Relaxed structures: amorphous Ta50Bi25Nb25 oxide

A learned potential made each cell by melting and quenching, and DFT then relaxed it at 0 K.

A cell of the glass, with its volume free (Bi8Nb8O72Ta16), relaxed in r2SCAN+rVV10:
104
Lattice="11.3593 0 0 0 11.3593 0 0 0 11.3593" pbc="T T T"
O 3.39 8.713 0.171
Ta 4.965 3.482 0.31
O 6.114 1.992 0.449
Ta 10.551 3.272 0.414
O 3.999 5.443 0.446
O 8.534 3.517 0.453
O 9.104 8.595 0.486
O 1.326 3.778 0.58
Bi 10.501 10.224 1.03
Ta 2.813 10.524 1.091
O 6.557 8.876 1.245
O 6.246 4.569 1.284
O 10.448 4.87 1.485
O 8.13 6.057 1.487
O 3.613 3.104 1.61
Ta 9.927 6.773 1.569
O 11.268 8.266 1.628
O 2.152 6.695 1.697
O 8.466 0.828 1.802
O 11.228 2.164 1.828
O 2.305 0.783 2.081
Ta 1.755 2.657 2.061
O 4.469 10.506 2.142
O 2.026 9.419 2.445
O 4.558 7.585 2.583
Ta 5.57 9.11 2.847
Bi 7.758 4.05 2.888
Bi 3.75 5.674 2.943
O 8.982 7.873 2.989
Nb 1.181 7.863 3.224
O 11.122 6.444 3.257
O 10.234 10.656 3.252
Nb 8.481 0.229 3.517
O 1.539 3.774 3.531
O 7.027 10.398 3.487
O 4.806 2.163 3.896
O 7.96 1.975 4.121
O 6.083 4.45 4.126
O 9.722 3.994 4.347
O 2.281 6.768 4.256
O 6.415 7.863 4.356
Bi 3.699 0.49 4.572
Ta 8.27 8.07 4.644
O 0.334 8.85 4.656
O 4.615 9.557 4.74
Bi 0.194 4.944 4.856
O 9.785 0.794 5.127
O 8.836 9.789 5.245
Ta 10.89 10.456 5.297
Ta 5.471 3.1 5.421
O 9.154 6.746 5.559
O 1.034 0.083 5.702
O 2.652 2.06 5.701
Ta 9.238 2.615 5.693
O 11.272 2.739 6.039
O 7.35 3.194 6.033
O 4.2 4.302 6.021
O 5.176 1.044 6.104
Nb 5.311 8.589 6.213
O 4.566 7.012 6.547
O 7.235 8.465 6.706
Nb 1.309 1.772 6.889
O 9.233 4.37 7.057
O 10.352 10.103 7.096
O 8.948 2.033 7.504
O 6.762 5.259 7.549
Nb 8.447 9.877 7.461
O 7.321 11.237 7.539
O 5.685 2.964 7.745
Bi 8.748 6.334 7.704
O 4.671 9.582 7.692
Bi 4.691 5.192 7.953
O 1.647 3.302 8.095
Ta 7.688 3.407 8.083
O 11.036 6.443 8.13
O 2.92 0.901 8.229
Bi 5.251 0.866 8.229
O 0.406 0.61 8.296
O 2.242 9.614 8.892
O 8.502 9.072 9.107
Ta 1.717 0.005 9.472
O 7.399 2.057 9.507
O 8.447 4.652 9.467
O 3.944 7.313 9.566
Ta 3.998 9.193 9.609
Ta 0.118 6.049 9.833
Ta 1.925 3.362 9.937
O 2.052 5.355 9.946
O 5.827 9.517 10.024
O 3.785 3.122 10.124
O 11.191 4.044 10.061
O 5.98 4.482 10.212
O 7.204 7.017 10.476
O 1.458 1.655 10.592
O 1.095 7.475 10.613
O 3.564 11.022 10.635
O 9.838 1.629 10.931
O 9.976 6.407 10.931
Nb 7.44 8.897 10.899
O 7.89 10.919 10.931
Ta 7.512 5.227 11.088
Nb 7.955 1.378 11.174
Nb 2.834 6.811 11.241
O 1.153 10.519 11.315

A cell of the glass, with its volume free (Bi8Nb8O72Ta16), relaxed in r2SCAN+rVV10:
104
Lattice="11.6851 0 0 0 11.6851 0 0 0 11.6851" pbc="T T T"
O 7.895 3.016 0.14
O 8.153 7.718 0.092
O 10.393 4.738 0.344
Ta 7.654 9.525 0.453
O 2.126 11.157 0.72
O 10.736 2.401 0.863
O 5.263 3.821 1.028
O 10.636 7.262 1.037
O 8.114 5.304 1.245
Ta 9.268 3.355 1.422
O 6.106 9.451 1.548
O 4.87 0.178 1.771
O 8.925 9.861 1.767
O 0.868 8.979 2.09
Bi 3.745 2.323 2.288
O 1.646 3.208 2.542
Ta 1.874 10.609 2.472
O 8.464 2.241 2.734
O 0.699 5.739 2.74
Nb 11.609 7.37 2.703
O 3.53 9.663 2.747
O 7.648 7.563 2.929
O 0.074 11.373 2.861
O 9.905 4.551 2.979
Ta 5.237 10.457 3.121
O 6.697 4.933 3.335
Ta 8.432 5.938 3.282
O 7.095 11.35 3.258
O 2.532 0.648 3.388
Nb 0.365 3.929 3.56
O 5.828 2.066 3.678
O 10.008 7.231 3.669
O 4.059 3.853 3.894
Bi 8.356 9.392 3.856
O 11.116 2.274 3.963
Ta 7.614 1.271 4.114
O 9.355 0.375 4.409
Nb 11.207 0.45 4.44
O 6.174 9.319 4.407
Nb 5.777 3.869 4.485
O 0.773 7.811 4.506
O 4.605 11.467 4.638
O 1.881 10.312 4.799
O 1.008 4.141 5.234
O 8.268 5.8 5.183
O 7.528 2.961 5.292
Ta 2.878 0.281 5.393
O 10.975 10.297 5.421
O 0.871 0.888 5.823
Ta 0.655 9.091 5.781
O 7.453 0.602 6.047
O 3.142 2.005 6.193
O 5.748 4.89 6.197
O 6.781 7.835 6.507
Bi 5.786 9.748 6.727
Ta 7.364 6.152 6.807
O 3.531 11.145 6.992
Nb 7.813 2.114 7.127
Bi 1.308 2.821 7.1
O 11.212 8.03 7.069
O 1.978 8.975 7.219
O 9.562 2.887 7.352
O 5.865 2.393 7.489
O 7.569 4.156 7.834
O 8.87 6.304 7.867
O 7.676 9.979 7.89
O 3.586 4.033 8.09
Ta 5.42 4.171 8.121
O 11.123 5.244 8.072
O 4.52 8.519 8.265
Bi 4.096 1.019 8.425
O 5.892 6.123 8.447
Ta 9.441 4.442 8.606
Ta 11.595 7.034 8.561
O 8.044 1.027 8.742
O 1.79 6.619 8.725
O 1.799 1.163 8.797
Nb 2.623 8.762 8.968
O 5.645 11.234 9.049
Nb 7.521 11.019 9.378
O 1.214 3.756 9.456
O 0.654 8.644 9.64
O 10.397 3.373 9.847
Ta 5.403 7.478 9.83
O 2.672 10.399 9.757
O 5.746 3.79 9.956
O 10.368 7.075 10.041
Bi 2.681 5.105 10.088
O 8.448 5.162 10.21
O 6.435 8.914 10.324
O 3.605 7.694 10.428
O 0.042 11.396 10.534
Ta 1.741 0.529 10.575
O 8.954 10.103 10.557
O 3.741 0.934 10.732
Nb 0.136 3.561 11.159
O 5.886 6.209 11.152
Bi 11.035 9.559 11.209
O 6.885 11.22 11.371
O 1.372 2.102 11.513
Ta 9.381 6.328 11.515
Bi 4.694 10.859 11.543
Ta 6.546 4.399 11.618
O 1.176 5.051 11.634

A cell of the glass, with its volume free (Bi8Nb8O72Ta16), relaxed in r2SCAN+rVV10:
104
Lattice="11.5218 0 0 0 11.5218 0 0 0 11.5218" pbc="T T T"
O 7.874 2.264 0.085
O 0.302 7.059 0.107
Ta 5.563 8.941 0.064
Ta 6.069 2.795 0.191
Ta 0.892 8.925 0.394
O 1.632 10.817 0.604
Ta 3.147 0.422 0.737
O 9.006 11.279 0.912
O 6.913 9.925 1.022
O 2.52 8.071 1.248
Bi 10.923 0.641 1.317
O 7.666 6.569 1.381
O 2.226 1.823 1.702
O 5.012 8.678 1.929
O 10.205 2.654 2.041
O 5.884 2.789 2.016
O 0.396 9.236 2.267
O 4.107 0.337 2.401
O 9.045 8.521 2.455
Ta 8.03 10.503 2.498
Nb 3.538 7.914 2.752
O 7.244 0.499 3.083
O 4.954 6.519 3.121
O 3.641 3.608 3.238
O 9.824 10.762 3.33
Ta 3.179 1.718 3.435
O 8.966 5.032 3.462
O 2.572 6.338 3.5
Bi 7.76 6.963 3.46
Ta 10.591 8.99 3.548
Ta 10.155 3.647 3.575
O 0.096 7.171 3.711
O 1.817 0.183 3.922
O 0.348 4.312 3.94
Bi 6.712 2.352 4.015
O 7.283 9.519 4.119
Nb 4.219 5.122 4.202
O 2.939 9.075 4.19
O 4.806 1.532 4.58
Nb 1.01 5.999 4.701
O 5.916 4.518 4.783
O 9.586 2.395 4.885
O 9.606 7.844 4.896
O 0.063 9.801 5.085
O 2.469 2.203 5.231
Ta 1.963 10.364 5.157
O 2.697 4.865 5.439
O 4.562 6.295 6.013
O 9.132 11.072 6.02
O 7.293 1.042 6.089
O 10.969 5.715 6.084
Bi 7.129 10.263 6.078
O 3.388 11.221 6.084
O 7.864 6.444 6.191
O 1.687 7.106 6.234
Nb 3.657 1.593 6.513
Ta 9.337 1.521 6.607
Nb 9.511 7.153 6.696
O 5.06 2.876 6.944
O 7.777 3.349 6.937
O 11.002 0.593 6.966
Bi 6.392 5.124 6.966
Ta 3.07 5.925 7.145
Nb 10.522 10.148 7.105
O 8.773 8.914 7.193
O 1.215 10.097 7.223
O 11.126 8.247 7.336
O 10.457 3.033 7.399
O 1.642 4.58 7.558
Nb 11.328 4.616 7.778
O 2.462 1.682 7.881
Ta 6.642 2.079 7.885
O 5.345 0.588 8.074
O 3.169 7.654 8.11
Ta 1.434 8.335 8.237
O 9.839 5.944 8.288
O 8.456 1.284 8.396
O 4.179 5.239 8.588
O 3.19 10.561 8.844
O 0.712 6.684 8.94
O 10.334 10.41 8.875
Bi 1.348 0.275 9.075
O 6.726 5.951 9.412
O 6.363 2.905 9.494
O 11.353 4.389 9.686
Ta 4.596 11.365 9.714
O 5.914 10.034 9.886
O 1.348 9.063 9.963
Bi 9.38 2.748 10.19
Nb 5.05 5.429 10.309
Ta 10.828 6.238 10.266
O 9.424 7.529 10.329
O 2.925 1.012 10.416
Bi 8.852 9.845 10.591
O 10.852 1.378 10.838
O 7.163 8.127 10.829
O 9.423 5.14 11.129
Ta 7.849 6.313 11.102
O 4.762 7.116 11.129
O 4.398 3.924 11.177
O 5.123 1.107 11.308
O 6.637 4.752 11.467
O 10.743 9.614 11.516
O 4.096 10.274 11.49

A cell of the glass, with its volume free (Bi8Nb8O72Ta16), relaxed in r2SCAN+rVV10:
104
Lattice="11.2829 0 0 0 11.2829 0 0 0 11.2829" pbc="T T T"
O 3.079 9.98 0.068
O 0.406 3.507 0.22
O 8.914 4.317 0.215
O 5.012 3.314 0.292
O 1.42 6.954 0.397
O 5.736 9.823 0.455
Ta 8.867 6.146 0.727
O 3.27 1.313 0.868
Bi 5.419 6.898 0.995
Ta 1.995 8.695 1.041
Ta 1.497 4.871 1.078
O 9.672 1.677 1.298
O 10.71 5.452 1.654
O 5.881 1.078 1.792
Ta 4.388 2.356 1.858
O 3.696 8.168 1.935
O 7.285 5.657 2.015
Nb 6.343 10.52 2.032
O 8.207 10.79 1.991
O 2.73 3.694 2.125
O 9.211 7.426 2.171
O 6.563 8.284 2.428
O 1.414 9.313 2.694
O 1.526 5.785 2.814
Ta 8.732 1.135 2.938
O 8.045 2.95 2.981
O 5.346 3.904 3.022
Nb 7.916 7.509 3.548
O 3.835 1.512 3.558
Ta 7.089 4.425 3.573
Ta 10.78 5.636 3.565
O 5.251 10.313 3.572
Bi 3.42 8.958 3.931
O 10.131 0.751 3.982
O 10.618 3.746 4.018
O 8.828 5.604 3.97
Bi 2.927 4.752 4.167
O 7.275 0.484 4.25
O 3.858 6.818 4.336
O 10.819 7.354 4.414
O 8.533 8.972 4.373
O 6.556 6.315 4.603
Bi 10.792 9.781 4.564
O 1.731 2.713 4.815
O 0.885 5.273 5.072
Ta 3.148 1.392 5.26
O 6.975 3.556 5.323
O 5.481 8.752 5.495
Ta 6.191 10.857 5.523
O 1.723 0.229 5.654
Nb 0.174 3.368 5.713
Nb 5.118 6.958 5.837
O 4.27 11.137 5.826
O 1.067 8.928 5.917
O 4.87 4.968 6.221
O 4.169 2.555 6.334
O 10.018 4.735 6.511
Bi 0.25 6.978 6.511
O 7.374 9.889 6.585
O 10.07 10.447 6.614
O 10.647 1.955 6.787
Nb 5.847 3.477 6.795
O 3.316 7.404 6.776
O 9.378 7.695 6.794
O 6.363 1.007 6.877
O 1.292 3.926 7.122
Bi 2.446 10.088 7.232
O 7.975 2.736 7.665
O 7.017 5.031 7.678
Ta 8.757 9.168 7.681
O 5.54 6.997 7.801
Ta 8.9 4.378 7.936
Nb 10.517 0.529 7.985
O 0.931 11.226 8.347
O 4.504 9.215 8.378
O 8.587 0.01 8.501
Ta 3.659 7.316 8.668
Ta 7.127 1.246 8.77
O 5.568 2.924 8.754
O 3.359 5.407 8.798
O 0.22 6.416 8.907
O 7.529 8.375 8.887
O 10.352 9.168 8.909
Bi 1.143 4.42 9.147
Nb 6.93 6.534 9.132
O 2.024 8.227 9.053
O 10.151 3.72 9.188
O 8.695 5.875 9.171
O 3.441 0.066 9.264
O 2.859 2.736 9.639
O 6.009 0.052 9.657
O 10.585 1.32 9.774
Ta 4.323 3.936 9.959
Nb 0.085 8.017 9.972
O 5.662 5.429 10.061
Ta 4.606 10.035 10.063
O 8.051 2.065 10.243
O 4.58 7.883 10.389
Bi 1.943 0.844 10.52
Ta 9.752 2.655 10.98
O 10.009 7.245 10.979
O 7.337 7.005 11.12
O 2.953 4.936 11.193
O 0.593 9.422 11.196
